Relaxed point defects in Zn2SiO4 (Pnma)

Each is one defect in a periodic cell, named by the atoms that it adds and removes. Nearby atoms may have rearranged, and its site needn't be the most stable one. Unless it was free, the lattice is the bulk crystal's, which may come from another functional.

O in place of one Si atom (O65Si15Zn32, charge -6), loosely relaxed in r2SCAN:
112
Lattice="0 -6.6566 -10.1274 0 6.6566 -10.1274 10.2791 -6.6566 0" pbc="T T T"
Zn 6.762 -3.388 -18.568
O 2.924 -0.635 -18.201
O 9.092 -4.988 -17.001
Si 0.675 -1.616 -16.951
Zn 3.519 -3 -16.87
O 6.865 -3.001 -16.673
O 9.407 -8.55 -16.399
O 4.656 -1.536 -16.385
O 1.658 -2.747 -16.269
O 0.873 -0.159 -16.228
Zn 8.867 -6.707 -15.969
Zn 8.648 -3.413 -15.974
Si 6.187 -1.688 -15.977
O 3.69 -4.761 -15.862
O 5.915 -4.96 -14.702
Zn 1.598 -0.021 -14.486
Zn 1.694 -3.276 -14.396
O 6.408 -1.755 -14.356
Si 4.278 -4.905 -14.213
O 8.604 -6.309 -14.043
O 8.615 -3.666 -14.045
O 0.651 1.664 -13.876
O 3.437 -6.317 -13.821
O 3.467 -3.529 -13.69
O 3.411 0.321 -13.703
Zn 6.574 -6.413 -13.471
Si 9.357 -4.991 -13.457
Zn 6.609 -3.553 -13.459
Zn 6.788 -0.056 -13.5
O 1.146 -1.619 -13.409
O 5.055 -5.014 -12.539
O 9.17 -4.979 -11.834
Si 0.993 -1.662 -11.786
Zn 3.535 -0.063 -11.771
Zn 3.682 -6.379 -11.746
Zn 3.68 -3.605 -11.683
O 6.804 -9.688 -11.589
O 6.912 -7.036 -11.588
O 6.88 -2.957 -11.6
O 6.84 -0.306 -11.545
O 4.552 -8.259 -11.424
O 9.684 -8.331 -11.374
O 4.555 -1.694 -11.447
O 9.636 -1.698 -11.365
O 1.732 -2.949 -11.195
O 1.668 -0.301 -11.157
O 1.679 3.66 -11.168
Zn 8.715 -9.963 -10.98
Si 6.12 -8.318 -10.985
Zn 8.739 -6.675 -10.984
Si 6.111 -1.668 -10.977
Zn 8.755 -0.003 -10.993
Zn 8.656 -3.321 -10.846
O 4.006 1.635 -10.833
O 3.248 -5.037 -10.4
O 6.36 -8.366 -9.37
Zn 2.026 -6.393 -9.415
O 6.292 -1.707 -9.357
Zn 2.165 -3.582 -9.338
Zn 1.603 -0.098 -9.188
Si 4.188 1.65 -9.197
Zn 1.591 3.414 -9.17
O 8.612 -10.309 -9.078
O 8.635 0.384 -9.098
O 8.759 -6.461 -9.038
O 8.565 -3.796 -9.018
O 0.676 -4.914 -8.919
O 0.684 1.628 -8.89
O 5.767 1.612 -8.772
O 3.487 3.016 -8.654
O 3.446 0.345 -8.576
Si 9.413 -11.618 -8.476
Si 9.386 -5.049 -8.458
Zn 6.909 -6.706 -8.394
Zn 5.667 -3.445 -8.427
O 3.757 -3.054 -8.416
Zn 6.826 -0.071 -8.42
O 0.616 4.846 -8.425
O 5.677 -5.333 -8.3
O 1.131 -1.756 -8.323
Zn 4.232 -6.216 -7.376
O 9.193 -5.085 -6.827
Si 0.943 -1.729 -6.721
Zn 3.565 -3.17 -6.565
Zn 3.459 0.206 -6.578
O 6.489 -3.004 -6.476
O 6.914 -0.365 -6.514
O 7.001 -7.044 -6.402
O 9.662 -8.437 -6.242
Zn 8.361 -3.458 -6.13
O 4.453 -1.403 -6.118
O 1.566 -0.339 -6.118
O 1.68 -3.003 -6.014
Zn 8.84 -6.731 -5.863
O 3.987 -4.924 -5.756
Si 6.043 -1.563 -5.84
Si 4.183 -5.019 -4.158
O 6.329 -1.58 -4.224
Zn 1.613 0.033 -4.168
O 8.483 -3.755 -4.093
Zn 1.619 -3.35 -4.11
O 8.679 -6.391 -3.936
O 0.605 1.732 -3.907
O 5.752 -5.055 -3.679
O 3.5 -3.679 -3.493
Si 9.331 -4.975 -3.439
Zn 6.696 -3.31 -3.405
O 1.099 -1.681 -3.285
O 9.144 -4.959 -1.811
Si 0.938 -1.665 -1.651
Zn 3.564 -3.279 -1.559
O 1.634 -0.318 -1.149

O in place of one Si atom (O65Si15Zn32, charge -1, atomic moments summing to 0.9 μB), loosely relaxed in r2SCAN:
112
Lattice="0 -6.6566 -10.1274 0 6.6566 -10.1274 10.2791 -6.6566 0" pbc="T T T"
Si 9.302 -4.96 -18.588
Zn 6.71 -3.327 -18.578
O 0.893 -1.759 -18.446
O 9.084 -4.985 -16.97
Zn 3.524 -3.312 -16.814
Si 0.874 -1.698 -16.819
O 6.797 -2.972 -16.665
O 4.49 -1.641 -16.51
O 9.61 -8.33 -16.286
O 1.635 -0.343 -16.312
O 1.648 -3.003 -16.216
Si 6.054 -1.632 -16.09
Zn 8.644 -6.656 -16.037
Zn 8.655 -3.312 -16.045
O 3.963 -4.969 -15.869
O 6.29 -1.633 -14.473
Zn 1.603 -0.024 -14.388
Zn 1.643 -3.353 -14.28
Si 4.188 -5.018 -14.232
O 8.572 -6.323 -14.117
O 8.614 -3.656 -14.122
O 0.616 1.639 -14
O 5.787 -4.972 -13.88
O 3.459 0.313 -13.758
O 3.522 -6.346 -13.62
O 3.488 -3.661 -13.628
Zn 6.731 -3.311 -13.556
Zn 6.735 0.027 -13.556
Zn 6.682 -6.653 -13.515
Si 9.332 -5.003 -13.538
O 1.158 -1.666 -13.398
O 9.152 -5.003 -11.913
Si 0.967 -1.685 -11.776
Zn 3.524 0.022 -11.82
Zn 3.591 -3.318 -11.686
O 6.822 -9.72 -11.609
O 6.846 -7.056 -11.617
O 6.841 -2.929 -11.64
O 6.817 -0.26 -11.626
O 4.537 -1.615 -11.48
O 4.535 -8.387 -11.433
O 9.677 -8.34 -11.33
O 9.639 -1.676 -11.348
O 1.584 -6.947 -11.168
O 1.693 -3.026 -11.186
O 1.688 -0.352 -11.167
O 1.685 3.686 -11.176
Zn 8.698 -9.996 -11.003
Si 6.104 -8.378 -11.021
Zn 8.691 -6.677 -11.007
Zn 8.676 -3.336 -11.011
Si 6.101 -1.606 -11.041
Zn 8.693 -0.006 -11
Zn 3.549 -6.794 -10.867
O 4.399 -4.958 -10.898
O 3.96 1.668 -10.854
O 4.653 -4.858 -9.471
O 6.3 -8.338 -9.399
O 6.314 -1.595 -9.422
Zn 1.403 -6.698 -9.164
O 6.078 -4.911 -9.23
Zn 1.657 -3.352 -9.225
Zn 1.607 -0.024 -9.232
Si 4.162 1.671 -9.23
Zn 1.59 3.341 -9.248
O 8.567 -10.297 -9.068
O 8.608 -6.322 -9.078
O 8.64 -3.643 -9.076
O 8.601 0.351 -9.07
O 3.279 -6.814 -8.87
O 0.588 -4.949 -8.894
O 0.632 1.65 -8.923
O 5.735 1.681 -8.8
O 3.488 -3.163 -8.693
O 3.458 0.335 -8.612
O 3.44 2.999 -8.622
Zn 6.725 -6.661 -8.517
Si 9.345 -4.99 -8.483
Zn 6.785 -3.222 -8.5
Zn 6.729 0.045 -8.461
O 1.069 -1.658 -8.324
Zn 3.493 -6.659 -7.009
O 9.124 -4.99 -6.862
Zn 3.53 -3.346 -6.798
Si 0.924 -1.661 -6.695
Zn 3.523 0.015 -6.665
O 6.785 -6.957 -6.586
O 6.774 -3.005 -6.569
O 6.79 -0.337 -6.546
O 4.486 -1.656 -6.317
O 9.634 -8.319 -6.243
O 1.649 -3.015 -6.134
O 1.663 -0.345 -6.075
Zn 8.665 -6.656 -5.946
O 3.947 -5.041 -5.901
Zn 8.639 -3.344 -5.923
Si 6.059 -1.668 -5.935
Si 4.17 -5.022 -4.276
O 6.322 -1.683 -4.325
Zn 1.584 -3.337 -4.208
Zn 1.719 -0.002 -4.1
O 8.605 -6.332 -4.015
O 8.602 -3.682 -4
O 0.637 1.648 -3.867
O 5.745 -4.996 -3.842
O 3.456 -3.692 -3.645
Si 9.357 -5.01 -3.416
Zn 6.729 -3.36 -3.414
O 1.121 -1.685 -3.276
O 9.165 -5.002 -1.792
Zn 3.518 -3.342 -1.716
Si 0.934 -1.647 -1.655

O in place of one Si atom (O65Si15Zn32, charge -3, atomic moments summing to 0.9 μB), loosely relaxed in r2SCAN:
112
Lattice="0 -6.6566 -10.1274 0 6.6566 -10.1274 10.2791 -6.6566 0" pbc="T T T"
Si 9.321 -4.957 -18.568
Zn 6.709 -3.38 -18.528
O 9.065 -5.005 -16.959
Zn 3.553 -3.014 -16.901
Si 0.712 -1.687 -16.824
O 6.769 -3.025 -16.608
O 4.605 -1.437 -16.55
O 9.442 -8.512 -16.331
O 1.158 -0.231 -16.293
O 1.676 -2.874 -16.237
O 4.058 -4.725 -16.061
Zn 8.715 -6.719 -16.027
Zn 8.642 -3.346 -16.041
Si 6.122 -1.629 -16.037
Zn 1.592 -0.003 -14.461
Si 4.219 -4.945 -14.435
Zn 1.6 -3.322 -14.352
O 6.264 -1.66 -14.404
O 8.592 -6.304 -14.109
O 8.625 -3.64 -14.113
O 5.795 -4.954 -13.974
O 0.633 1.671 -13.907
O 3.461 -3.655 -13.753
O 3.401 0.328 -13.739
Zn 6.672 -6.636 -13.53
Si 9.336 -4.98 -13.507
Zn 6.751 -3.333 -13.528
Zn 6.773 -0.008 -13.501
O 1.199 -1.655 -13.377
O 9.106 -4.968 -11.893
Zn 3.546 -3.12 -11.909
Si 0.98 -1.676 -11.76
Zn 3.48 0.078 -11.809
O 6.88 -9.734 -11.634
O 6.887 -7.07 -11.63
O 4.318 -5.506 -11.592
O 6.838 -2.918 -11.636
O 4.574 -1.505 -11.566
O 6.883 -0.265 -11.547
O 4.6 -8.437 -11.359
O 9.685 -8.357 -11.354
O 9.66 -1.678 -11.326
O 1.735 -2.995 -11.158
O 1.669 -0.336 -11.131
O 1.703 3.679 -11.147
Zn 8.725 -10.005 -10.965
Si 6.182 -8.402 -11.002
O 1.631 -6.965 -11.044
Zn 8.731 -6.67 -11.023
Si 6.103 -1.601 -11.015
Zn 8.762 0.01 -10.989
Zn 8.636 -3.309 -10.883
O 4.552 -4.393 -10.827
O 3.988 1.659 -10.818
Zn 3.636 -6.961 -10.501
O 6.433 -8.386 -9.393
O 6.19 -1.705 -9.393
Zn 1.888 -3.394 -9.192
Zn 1.608 -0.052 -9.174
Si 4.183 1.673 -9.19
Zn 1.595 3.356 -9.204
O 8.798 -6.418 -9.093
O 8.624 0.351 -9.061
O 8.57 -10.303 -9.045
Zn 1.383 -6.672 -8.998
O 8.634 -3.723 -9.043
O 0.607 -4.904 -8.872
O 0.705 1.652 -8.877
O 5.763 1.621 -8.783
O 3.219 -6.925 -8.693
O 3.496 3.058 -8.661
O 3.439 0.372 -8.563
Zn 6.974 -6.711 -8.45
Si 9.395 -5.012 -8.482
Zn 5.646 -3.487 -8.542
O 3.648 -3.361 -8.527
Zn 6.753 -0.08 -8.453
O 5.737 -5.354 -8.399
O 1.123 -1.725 -8.311
O 0.789 4.883 -8.325
Zn 4.31 -6.165 -7.368
O 9.191 -5.056 -6.854
Zn 3.502 -3.231 -6.651
Si 0.928 -1.679 -6.695
O 6.527 -3.024 -6.592
Zn 3.469 0.155 -6.573
O 7 -7.045 -6.464
O 6.818 -0.346 -6.523
O 9.64 -8.384 -6.261
O 4.427 -1.511 -6.262
Zn 8.358 -3.458 -6.125
O 1.568 -0.295 -6.118
O 1.65 -2.974 -6.017
Zn 8.811 -6.678 -5.871
Si 6.004 -1.638 -5.927
O 3.968 -4.955 -5.816
O 6.304 -1.674 -4.312
Si 4.166 -5.02 -4.216
O 8.528 -3.768 -4.104
Zn 1.591 -3.312 -4.104
Zn 1.675 0.02 -4.127
O 3.551 0.29 -4.009
O 8.666 -6.404 -3.935
O 0.627 1.681 -3.877
O 5.732 -5.047 -3.735
O 3.476 -3.682 -3.561
Si 9.342 -5.004 -3.431
Zn 6.72 -3.366 -3.437
O 1.171 -1.626 -3.207
O 9.192 -4.973 -1.801
Zn 3.547 -3.343 -1.64
Si 0.969 -1.624 -1.582

O in place of one Si atom (O65Si15Zn32, charge -5, atomic moments summing to 0.9 μB), loosely relaxed in r2SCAN:
112
Lattice="0 -6.6566 -10.1274 0 6.6566 -10.1274 10.2791 -6.6566 0" pbc="T T T"
Zn 6.723 -3.364 -18.576
O 0.884 -1.669 -18.526
O 9.089 -4.993 -16.986
Si 0.744 -1.616 -16.917
Zn 3.544 -3.158 -16.747
O 6.799 -3.033 -16.665
O 9.453 -8.488 -16.453
O 4.589 -1.537 -16.474
O 1.643 -2.831 -16.276
O 1.118 -0.188 -16.256
Zn 8.799 -6.697 -16.015
Zn 8.612 -3.394 -15.982
Si 6.117 -1.702 -16.003
O 3.778 -4.853 -15.813
O 5.922 -5.043 -14.557
Zn 1.617 -3.297 -14.38
O 6.32 -1.773 -14.379
Zn 1.61 -0.026 -14.438
O 8.657 -6.339 -14.083
Si 4.268 -4.919 -14.117
O 8.592 -3.684 -14.063
O 0.657 1.661 -13.878
O 3.411 -3.515 -13.763
O 3.447 -6.338 -13.746
O 3.422 0.314 -13.672
Zn 6.687 -6.514 -13.532
Si 9.359 -4.996 -13.479
Zn 6.767 -0.094 -13.506
Zn 6.59 -3.552 -13.426
O 1.115 -1.629 -13.394
O 4.927 -4.853 -12.429
O 9.145 -4.989 -11.86
Si 0.982 -1.664 -11.77
Zn 3.681 -6.377 -11.692
Zn 3.615 -3.569 -11.684
Zn 3.524 -0.045 -11.738
O 6.799 -9.677 -11.608
O 6.901 -7.021 -11.627
O 6.88 -2.939 -11.593
O 6.819 -0.3 -11.55
O 4.545 -8.251 -11.432
O 4.533 -1.682 -11.432
O 9.623 -1.702 -11.361
O 9.678 -8.348 -11.345
O 1.739 -2.948 -11.177
O 1.68 3.681 -11.153
O 1.652 -0.304 -11.142
Zn 8.688 -9.979 -10.981
Si 6.113 -8.307 -11.011
Zn 8.737 -6.679 -10.993
Si 6.091 -1.66 -10.977
Zn 8.731 -0.01 -11.003
Zn 8.646 -3.332 -10.859
O 3.972 1.661 -10.809
O 3.19 -5.055 -10.34
Zn 1.844 -6.313 -9.483
O 6.38 -8.345 -9.4
O 6.281 -1.699 -9.359
Zn 2.127 -3.498 -9.281
Zn 1.62 -0.09 -9.171
Si 4.179 1.663 -9.177
Zn 1.605 3.402 -9.169
O 8.574 -10.309 -9.068
O 8.775 -6.423 -9.058
O 8.627 0.376 -9.095
O 8.658 -3.731 -9.012
O 0.639 -4.876 -8.899
O 0.719 1.636 -8.86
O 5.765 1.621 -8.783
O 3.461 0.341 -8.561
O 3.492 3.02 -8.592
Si 9.372 -11.612 -8.469
O 3.258 -7.066 -8.516
Si 9.412 -5.027 -8.459
Zn 6.934 -6.704 -8.42
Zn 5.665 -3.412 -8.434
O 3.75 -3.072 -8.382
Zn 6.796 -0.06 -8.438
O 5.75 -5.292 -8.303
O 1.138 -1.758 -8.317
Zn 4.335 -6.146 -7.307
O 9.187 -5.08 -6.832
Si 0.933 -1.734 -6.711
Zn 3.473 0.152 -6.572
Zn 3.549 -3.185 -6.532
O 6.528 -3.003 -6.514
O 6.879 -0.359 -6.524
O 6.955 -7.073 -6.425
O 9.641 -8.431 -6.264
Zn 8.398 -3.427 -6.142
O 4.453 -1.45 -6.082
O 1.577 -0.36 -6.099
O 1.655 -3.025 -6.021
Zn 8.795 -6.729 -5.884
Si 6.049 -1.591 -5.854
O 3.98 -4.957 -5.745
O 6.379 -1.633 -4.25
Si 4.189 -5.036 -4.141
O 8.509 -3.758 -4.118
Zn 1.63 -3.364 -4.114
Zn 1.64 0.006 -4.142
O 8.643 -6.405 -3.954
O 0.595 1.685 -3.899
O 5.761 -5.073 -3.69
O 3.51 -3.686 -3.501
Si 9.317 -5.001 -3.45
Zn 6.72 -3.356 -3.412
O 1.084 -1.711 -3.293
O 9.113 -4.968 -1.823
Si 0.919 -1.669 -1.661
Zn 3.554 -3.268 -1.569
O 1.582 -0.295 -1.193

O in place of one Si atom (O65Si15Zn32, charge +1, atomic moments summing to 0.8 μB), loosely relaxed in r2SCAN:
112
Lattice="0 -6.6566 -10.1274 0 6.6566 -10.1274 10.2791 -6.6566 0" pbc="T T T"
Si 9.34 -4.996 -18.588
Zn 6.741 -3.349 -18.582
O 1.235 -1.616 -18.483
O 9.17 -4.997 -16.968
Zn 3.55 -3.33 -16.875
Si 0.977 -1.64 -16.862
O 6.825 -3.014 -16.654
Zn 3.587 -0.002 -16.702
O 4.544 -1.665 -16.553
O 9.683 -8.309 -16.44
O 1.687 -2.988 -16.279
O 1.703 -0.312 -16.243
Zn 8.689 -6.662 -16.053
Zn 8.69 -3.332 -16.051
Si 6.102 -1.68 -16.058
O 4.038 -4.999 -15.999
Si 4.207 -4.999 -14.374
Zn 1.585 -3.333 -14.352
O 6.266 -1.674 -14.435
Zn 1.586 0.005 -14.302
O 8.604 -6.336 -14.122
O 8.602 -3.659 -14.121
O 0.614 1.661 -13.98
O 5.763 -4.999 -13.898
O 3.468 -6.348 -13.808
O 3.471 -3.649 -13.808
O 3.46 0.32 -13.705
Zn 6.734 -6.651 -13.522
Si 9.328 -4.997 -13.527
Zn 6.733 -3.346 -13.52
Zn 6.756 -0.009 -13.52
O 1.122 -1.671 -13.414
Zn 3.555 -6.751 -11.897
O 9.128 -4.998 -11.904
Zn 3.558 -3.247 -11.896
Si 0.935 -1.656 -11.791
Zn 3.519 0.007 -11.772
O 6.826 -9.662 -11.59
O 6.795 -6.99 -11.586
O 6.795 -3.007 -11.585
O 6.828 -0.334 -11.587
O 4.517 -8.356 -11.464
O 4.517 -1.638 -11.464
O 9.658 -8.329 -11.311
O 3.981 -4.999 -11.344
O 9.657 -1.667 -11.311
O 1.699 -7.014 -11.206
O 1.702 -2.98 -11.207
O 1.65 -0.314 -11.196
O 1.651 3.634 -11.196
Zn 8.682 -9.995 -10.993
Si 6.079 -8.338 -11.005
Zn 8.669 -6.671 -10.999
Zn 8.668 -3.326 -10.997
Si 6.08 -1.659 -11.004
Zn 8.684 0.001 -10.994
O 4.015 1.66 -10.878
O 6.237 -8.343 -9.375
O 6.238 -1.657 -9.375
Zn 1.571 -6.63 -9.329
Zn 1.575 -3.365 -9.329
Zn 1.587 0.009 -9.262
Si 4.194 1.659 -9.256
Zn 1.588 3.312 -9.262
O 8.614 -10.319 -9.059
O 8.518 -6.322 -9.064
O 8.515 -3.677 -9.065
O 8.618 0.325 -9.059
O 4.183 -5.001 -9.037
O 0.561 1.661 -8.96
O 0.635 -4.996 -8.923
O 5.755 1.658 -8.794
O 3.453 0.324 -8.675
O 3.454 2.996 -8.675
O 3.515 -6.187 -8.578
O 3.527 -3.801 -8.588
Si 9.282 -4.999 -8.475
Zn 6.745 0.009 -8.46
Zn 6.69 -6.718 -8.441
O 5.616 -5.004 -8.402
Zn 6.684 -3.288 -8.445
O 1.236 -1.721 -8.358
O 9.133 -4.998 -6.852
Si 0.979 -1.699 -6.737
Zn 3.55 -0.011 -6.748
Zn 3.59 -3.341 -6.584
O 6.839 -7.001 -6.518
O 6.834 -2.996 -6.523
O 6.826 -0.326 -6.531
O 4.543 -1.675 -6.429
O 9.685 -8.343 -6.312
O 1.686 -0.35 -6.153
O 1.708 -3.026 -6.118
Zn 8.714 -6.678 -5.931
Zn 8.709 -3.317 -5.935
Si 6.101 -1.659 -5.935
O 4.065 -4.998 -5.751
O 6.265 -1.665 -4.312
Zn 1.589 -3.342 -4.177
Zn 1.583 -0.008 -4.225
Si 4.212 -4.997 -4.122
O 8.617 -6.337 -4.004
O 8.615 -3.659 -4.008
O 0.627 1.659 -3.879
O 5.769 -4.998 -3.662
O 3.461 -3.657 -3.576
Si 9.344 -4.997 -3.415
Zn 6.755 -3.329 -3.397
O 1.121 -1.668 -3.286
O 9.16 -4.996 -1.79
Si 0.933 -1.683 -1.663
Zn 3.519 -3.343 -1.644

Zn in place of one O atom (O63Si16Zn33, charge +2), loosely relaxed in r2SCAN:
112
Lattice="0 -6.6566 -10.1274 0 6.6566 -10.1274 10.2791 -6.6566 0" pbc="T T T"
Si 9.31 -4.993 -18.579
Zn 6.728 -3.339 -18.605
O 1.135 -1.667 -18.458
O 9.071 -4.998 -16.961
Zn 3.514 -3.364 -16.869
Si 0.912 -1.677 -16.844
Zn 3.42 -0.078 -16.835
O 6.871 -2.793 -16.727
O 4.475 -1.657 -16.491
O 9.621 -8.343 -16.412
O 1.668 -2.988 -16.237
O 1.604 -0.313 -16.23
Zn 8.643 -6.677 -16.06
Zn 8.672 -3.315 -16.056
Si 6.035 -1.586 -16.047
O 4.001 -5.013 -15.934
O 6.27 -1.62 -14.441
Si 4.214 -4.999 -14.311
Zn 1.635 -3.347 -14.308
Zn 1.526 -0.012 -14.285
O 8.587 -6.338 -14.138
O 8.589 -3.653 -14.136
O 0.598 1.661 -13.971
O 5.788 -4.993 -13.888
O 3.466 0.349 -13.828
O 3.498 -6.327 -13.684
O 3.495 -3.665 -13.701
Zn 6.724 -6.669 -13.527
Si 9.303 -4.997 -13.541
Zn 6.726 -3.317 -13.532
Zn 6.779 0.002 -13.486
O 1.155 -1.688 -13.39
O 9.104 -4.994 -11.92
Zn 3.558 -6.631 -11.75
Zn 3.555 -3.343 -11.768
Si 0.954 -1.683 -11.768
Zn 3.511 0.007 -11.821
O 6.796 -9.69 -11.568
O 6.807 -7.012 -11.599
O 6.807 -2.967 -11.605
O 6.793 -0.286 -11.579
O 4.504 -8.33 -11.483
O 4.504 -1.642 -11.508
O 9.666 -8.342 -11.324
O 9.659 -1.639 -11.315
O 1.69 -6.972 -11.169
O 1.698 -3.004 -11.156
O 1.666 -0.323 -11.201
O 1.657 3.661 -11.196
Zn 8.687 -9.992 -10.977
Si 6.059 -8.339 -11.012
Zn 8.691 -6.682 -11.039
Zn 8.688 -3.304 -11.041
Si 6.057 -1.638 -11.026
Zn 8.679 0.01 -10.979
O 4.005 1.665 -10.898
O 4.089 -4.979 -10.774
O 6.222 -8.33 -9.383
O 6.218 -1.652 -9.396
Zn 1.546 -6.651 -9.252
Zn 1.596 0 -9.264
Si 4.187 1.661 -9.266
Zn 1.59 3.323 -9.265
Zn 1.573 -3.331 -9.232
O 8.594 -10.311 -9.055
O 8.593 -6.335 -9.094
Si 4.161 -4.99 -9.15
O 8.594 -3.661 -9.096
O 8.592 0.326 -9.055
O 0.603 -4.991 -8.881
O 0.608 1.661 -8.913
O 5.747 1.669 -8.785
O 3.466 0.321 -8.671
O 3.455 2.996 -8.672
O 3.436 -6.34 -8.596
Zn 6.781 -6.715 -8.535
O 5.711 -4.992 -8.516
Si 9.32 -4.998 -8.496
O 3.423 -3.68 -8.536
Zn 6.782 -3.265 -8.546
Zn 6.722 0.014 -8.485
O 1.135 -1.661 -8.329
O 9.061 -5 -6.876
Si 0.941 -1.665 -6.712
Zn 3.539 -0.026 -6.745
Zn 3.463 -3.411 -6.591
O 6.837 -0.523 -6.604
O 6.654 -6.769 -6.473
O 6.681 -3.213 -6.48
O 4.471 -1.733 -6.363
O 9.647 -8.308 -6.27
Zn 5.649 -4.982 -6.311
O 1.622 -3.028 -6.096
O 1.689 -0.35 -6.106
Zn 8.74 -6.658 -5.915
Zn 8.722 -3.343 -5.915
Si 6.031 -1.751 -5.924
O 6.273 -1.706 -4.319
Si 4.183 -4.959 -4.223
Zn 1.507 -3.311 -4.151
Zn 1.645 0.012 -4.181
O 8.602 -6.313 -4.011
O 8.612 -3.662 -4.003
O 5.802 -4.977 -3.929
O 0.633 1.66 -3.869
O 3.451 -3.641 -3.654
Si 9.357 -4.992 -3.401
Zn 6.791 -3.311 -3.346
O 1.128 -1.636 -3.265
O 9.145 -4.992 -1.785
Zn 3.51 -3.318 -1.662
Si 0.944 -1.64 -1.643

Zn in place of one O atom (O63Si16Zn33, charge +4), relaxed in r2SCAN:
112
Lattice="0 -6.6566 -10.1274 0 6.6566 -10.1274 10.2791 -6.6566 0" pbc="T T T"
Zn 6.505 -3.236 -18.629
Si 8.835 -4.992 -18.546
O 1.137 -1.68 -18.499
O 9.312 -4.991 -17.009
Zn 3.512 -3.33 -16.897
Si 0.91 -1.62 -16.889
O 6.773 -3.027 -16.708
O 9.635 -8.323 -16.452
O 4.508 -1.683 -16.528
O 1.581 -0.166 -16.333
Zn 0.919 1.665 -16.311
O 1.727 -2.838 -16.221
Si 6.072 -1.674 -16.074
Zn 8.557 -6.816 -15.988
O 4.006 -4.99 -16.031
Zn 8.556 -3.17 -15.989
O 6.296 -1.694 -14.464
Si 4.203 -4.991 -14.413
Zn 1.579 -3.364 -14.349
O 0.626 1.665 -14.256
Zn 1.677 -0.098 -14.216
O 8.615 -6.326 -14.149
O 8.614 -3.659 -14.149
O 5.76 -4.992 -13.935
O 3.466 -6.326 -13.822
O 3.466 -3.657 -13.822
O 3.479 0.316 -13.697
Si 9.356 -4.992 -13.59
Zn 6.719 -0.007 -13.552
Zn 6.715 -6.632 -13.525
Zn 6.715 -3.351 -13.525
O 1.054 -1.701 -13.442
O 9.302 -4.992 -11.969
Zn 3.572 -6.598 -11.925
Zn 3.571 -3.384 -11.925
Si 0.905 -1.694 -11.817
Zn 3.586 -0.041 -11.76
O 6.751 -9.629 -11.615
O 6.827 -6.943 -11.613
O 6.827 -3.041 -11.613
O 6.751 -0.355 -11.614
O 4.49 -8.245 -11.455
O 4.49 -1.737 -11.457
O 9.644 -8.33 -11.316
O 1.672 -6.936 -11.274
O 1.671 -3.048 -11.272
O 9.645 -1.655 -11.316
O 1.69 -0.391 -11.214
O 1.691 3.72 -11.215
Zn 8.619 -9.952 -11.105
Zn 8.62 -0.034 -11.105
Si 6.066 -8.263 -11.032
Zn 8.696 -6.631 -11.021
Zn 8.696 -3.353 -11.02
Si 6.066 -1.721 -11.033
O 3.98 -4.991 -10.875
O 3.991 1.664 -10.909
Zn 2.076 -7.127 -9.458
Zn 2.077 -2.854 -9.457
O 6.234 -8.256 -9.406
O 6.234 -1.727 -9.406
Si 4.253 -4.991 -9.273
Zn 1.577 0.056 -9.31
Si 4.177 1.664 -9.292
Zn 1.578 3.273 -9.311
O 8.544 -10.269 -9.087
O 8.638 -6.33 -9.088
O 8.637 -3.656 -9.088
O 8.545 0.285 -9.086
O 0.636 1.665 -8.898
O 5.797 -4.993 -8.811
O 5.754 1.664 -8.833
O 3.465 0.314 -8.704
O 3.466 3.016 -8.705
O 3.512 -6.3 -8.606
O 3.523 -3.673 -8.611
Zn 6.795 -6.638 -8.467
Si 9.341 -4.992 -8.474
Zn 6.793 -3.347 -8.468
Zn 6.507 -0.091 -8.502
O 1.135 -1.647 -8.37
O 9.139 -4.992 -6.853
Si 0.91 -1.707 -6.76
Zn 3.513 0.005 -6.767
Zn 3.663 -6.674 -6.698
Zn 3.665 -3.31 -6.699
O 6.774 -0.301 -6.58
O 6.803 -7.002 -6.545
O 6.801 -2.981 -6.545
O 4.508 -1.643 -6.398
O 9.635 -8.32 -6.323
O 1.582 -3.161 -6.205
O 1.727 -0.488 -6.094
Zn 8.654 -6.632 -5.919
Zn 8.652 -3.354 -5.92
Si 6.072 -1.652 -5.946
O 3.84 -4.992 -5.773
O 6.298 -1.633 -4.336
Si 4.186 -4.991 -4.16
Zn 1.579 0.037 -4.222
Zn 1.68 -3.229 -4.088
O 8.594 -6.337 -3.99
O 8.593 -3.649 -3.991
O 0.598 1.664 -3.885
O 5.762 -4.992 -3.806
O 3.482 -3.642 -3.568
Si 9.318 -4.993 -3.408
Zn 6.719 -3.321 -3.425
O 1.053 -1.626 -3.316
O 9.135 -4.992 -1.775
Si 0.906 -1.634 -1.691
Zn 3.588 -3.287 -1.632
